Relaxed structures: AlAs0.625P0.375/AlAs on GaAs(001)

Each layer is strained to the substrate's lattice, and an alloy is one quasirandom cell.

A superlattice of the two layers (Al48As41P7), relaxed in r2SCAN:
96
Lattice="7.9917 0 0 0 7.9917 0 0 0 33.6061" pbc="T T T"
Al 3.996 0 0.666
Al 0 4.008 0.667
Al 3.996 3.995 0.651
Al 0 7.98 0.682
As 2.005 4.005 2.07
As 5.986 4.005 2.07
As 2.005 7.983 2.093
As 5.987 7.983 2.093
Al 2 2.009 3.48
Al 5.992 2.009 3.48
Al 2.039 5.982 3.512
Al 5.953 5.982 3.512
As 0 2.018 4.891
As 3.996 2.016 4.891
As 0 5.974 4.885
P 3.996 5.974 4.874
Al 3.996 7.94 6.213
Al 0 4 6.335
Al 3.996 4.046 6.286
Al 0 7.989 6.262
P 2.014 4.012 7.636
P 5.978 4.012 7.636
As 2.014 7.977 7.641
As 5.978 7.977 7.641
Al 2.047 2.044 8.978
Al 5.945 2.044 8.978
Al 2.002 5.948 9.023
Al 5.99 5.948 9.023
As 0 2.013 10.342
P 3.996 2.015 10.342
P 0 5.975 10.338
P 3.996 5.977 10.341
Al 3.996 7.989 11.642
Al 0 4.045 11.721
Al 3.996 3.998 11.675
Al 0 7.94 11.688
As 2.014 4.012 13.107
As 5.978 4.012 13.107
As 2.014 7.974 13.082
As 5.978 7.974 13.082
Al 2 1.992 14.481
Al 5.992 1.992 14.481
Al 2.053 5.999 14.535
Al 5.939 5.999 14.535
As 0 1.994 15.893
As 3.996 1.994 15.896
As 0 5.998 15.891
P 3.996 5.998 15.914
Al 0 3.999 17.301
Al 3.996 4.033 17.271
Al 0 7.988 17.307
Al 3.996 7.955 17.278
As 2.006 4.003 18.702
As 5.986 4.003 18.702
As 2.006 7.985 18.707
As 5.986 7.985 18.707
Al 2.006 1.999 20.113
Al 5.985 1.999 20.113
Al 1.999 5.993 20.126
Al 5.993 5.993 20.126
As 0 1.999 21.523
As 3.996 1.998 21.538
As 0 5.994 21.538
As 3.996 5.993 21.541
Al 0 0.003 22.947
Al 0 3.993 22.948
Al 3.996 0.001 22.953
Al 3.996 3.995 22.953
As 1.997 0.001 24.366
As 5.995 0.001 24.366
As 1.997 3.995 24.366
As 5.995 3.995 24.366
Al 1.998 1.998 25.782
Al 5.994 1.998 25.782
Al 1.997 5.994 25.781
Al 5.994 5.994 25.781
As 0 1.999 27.196
As 3.996 1.999 27.196
As 0 5.993 27.196
As 3.996 5.993 27.198
Al 0 0 28.609
Al 3.996 0.002 28.611
Al 0 3.996 28.612
Al 3.996 3.994 28.614
As 1.997 0.002 30.025
As 5.995 0.002 30.025
As 1.996 3.994 30.029
As 5.995 3.994 30.029
Al 1.991 1.996 31.447
Al 6.001 1.996 31.447
Al 1.998 5.996 31.437
Al 5.994 5.996 31.437
As 0 1.994 32.874
As 3.996 1.994 32.851
As 0 5.998 32.852
As 3.996 5.998 32.85
